Relaxed surfaces of CaSnAs2 (R-3m)

Miller indices refer to the conventional cell with roughly a = 4.0 Å, c = 20.1 Å. A slab's termination, or an adsorbate's site, needn't be the most stable one. Unless it was free, the lattice is the bulk crystal's, which may come from another functional.

A (10-14) slab (6 As, 3 Ca and 3 Sn atoms), relaxed in RPBE:
12
Lattice="4.1153 0 0 0 8.5305 0 0 0 21.137" pbc="T T F"
As 0 4.833 7.381
Ca 2.058 2.601 7.563
As 0 0.178 7.78
Sn 2.058 6.638 7.941
As 2.058 2.305 10.494
Sn 0 0.295 10.569
Ca 0 4.56 10.569
As 2.058 6.815 10.643
Sn 2.058 2.481 13.196
As 0 0.411 13.357
Ca 2.058 6.519 13.574
As 0 4.287 13.756

A (10-14) slab with H added as an adsorbate (12 As, 6 Ca, 1 H and 6 Sn atoms), relaxed in RPBE with the first 14 atoms held:
25
Lattice="8.2307 0 0 0 8.5305 0 0 0 21.137" pbc="T T F"
As 0 4.833 6.131
As 4.115 4.833 6.131
Ca 2.058 2.601 6.313
Ca 6.173 2.601 6.313
As 0 0.178 6.53
As 4.115 0.178 6.53
Sn 2.058 6.638 6.691
Sn 6.173 6.638 6.691
Sn 0 0.295 9.319
Sn 4.115 0.295 9.319
Ca 0 4.56 9.319
Ca 4.115 4.56 9.319
As 2.058 6.815 9.393
As 6.173 6.815 9.393
As 2.071 2.32 9.279
As 6.159 2.321 9.277
Sn 1.978 2.422 11.983
Sn 6.249 2.43 11.979
As 8.222 0.385 12.117
As 4.119 0.477 12.16
Ca 6.232 6.649 12.328
Ca 1.992 6.665 12.328
As 4.103 4.466 12.536
As 0.002 4.323 12.56
H 4.118 4.041 14.004

A (10-14) slab with H added as an adsorbate (12 As, 6 Ca, 1 H and 6 Sn atoms), relaxed in RPBE with the first 14 atoms held:
25
Lattice="8.2307 0 0 0 8.5305 0 0 0 21.137" pbc="T T F"
As 0 4.833 6.131
As 4.115 4.833 6.131
Ca 2.058 2.601 6.313
Ca 6.173 2.601 6.313
As 0 0.178 6.53
As 4.115 0.178 6.53
Sn 2.058 6.638 6.691
Sn 6.173 6.638 6.691
Sn 0 0.295 9.319
Sn 4.115 0.295 9.319
Ca 0 4.56 9.319
Ca 4.115 4.56 9.319
As 2.058 6.815 9.393
As 6.173 6.815 9.393
As 2.038 2.282 9.264
As 6.187 2.258 9.319
Sn 2.187 2.558 11.934
Sn 6.121 2.391 12.028
As 3.974 0.42 12.143
Ca 1.974 6.518 12.331
Ca 6.139 6.307 12.356
As 7.905 0.117 12.494
As 4.09 4.334 12.505
As 0.045 4.102 12.582
H 0.18 0.682 13.833

A (10-14) slab with H added as an adsorbate (12 As, 6 Ca, 1 H and 6 Sn atoms), relaxed in RPBE with the first 14 atoms held:
25
Lattice="8.2307 0 0 0 8.5305 0 0 0 21.137" pbc="T T F"
As 0 4.833 6.131
As 4.115 4.833 6.131
Ca 2.058 2.601 6.313
Ca 6.173 2.601 6.313
As 0 0.178 6.53
As 4.115 0.178 6.53
Sn 2.058 6.638 6.691
Sn 6.173 6.638 6.691
Sn 0 0.295 9.319
Sn 4.115 0.295 9.319
Ca 0 4.56 9.319
Ca 4.115 4.56 9.319
As 2.058 6.815 9.393
As 6.173 6.815 9.393
As 2.04 2.319 9.283
As 6.191 2.319 9.283
H 0 5.384 11.529
Sn 2.135 2.403 11.989
Sn 6.096 2.403 11.989
As 4.115 0.36 12.111
As 0 0.453 12.16
Ca 2.125 6.606 12.356
Ca 6.105 6.606 12.356
As 4.115 4.289 12.56
As 0 4.44 12.805

A (10-14) slab with OH added as an adsorbate (12 As, 6 Ca, 1 H, 1 O and 6 Sn atoms), relaxed in RPBE with the first 14 atoms held:
26
Lattice="8.2307 0 0 0 8.5305 0 0 0 21.137" pbc="T T F"
As 0 4.833 6.131
As 4.115 4.833 6.131
Ca 2.058 2.601 6.313
Ca 6.173 2.601 6.313
As 0 0.178 6.53
As 4.115 0.178 6.53
Sn 2.058 6.638 6.691
Sn 6.173 6.638 6.691
Sn 0 0.295 9.319
Sn 4.115 0.295 9.319
Ca 0 4.56 9.319
Ca 4.115 4.56 9.319
As 2.058 6.815 9.393
As 6.173 6.815 9.393
As 2.029 2.339 9.349
As 6.201 2.339 9.349
Sn 2.098 2.691 12.043
Sn 6.133 2.691 12.043
As 0 8.507 12.012
As 4.115 0.611 12.184
Ca 2.287 6.684 12.345
Ca 5.944 6.684 12.345
O 0 1.678 12.638
As 0 4.735 12.582
As 4.115 4.421 12.68
H 0 4.205 14.017

A (10-14) slab with OH added as an adsorbate (12 As, 6 Ca, 1 H, 1 O and 6 Sn atoms), relaxed in RPBE with the first 14 atoms held:
26
Lattice="8.2307 0 0 0 8.5305 0 0 0 21.137" pbc="T T F"
As 0 4.833 6.131
As 4.115 4.833 6.131
Ca 2.058 2.601 6.313
Ca 6.173 2.601 6.313
As 0 0.178 6.53
As 4.115 0.178 6.53
Sn 2.058 6.638 6.691
Sn 6.173 6.638 6.691
Sn 0 0.295 9.319
Sn 4.115 0.295 9.319
Ca 0 4.56 9.319
Ca 4.115 4.56 9.319
As 2.058 6.815 9.393
As 6.173 6.815 9.393
As 2.034 2.312 9.435
As 6.197 2.311 9.435
O 0 5.045 11.873
Sn 2.363 2.309 12.098
Sn 5.865 2.307 12.097
As 0.002 8.408 12.143
As 4.113 0.239 12.19
Ca 1.96 6.235 12.238
Ca 6.269 6.239 12.238
H 8.229 4.143 12.256
As 4.116 4.309 12.746
As 8.229 1.838 13.504
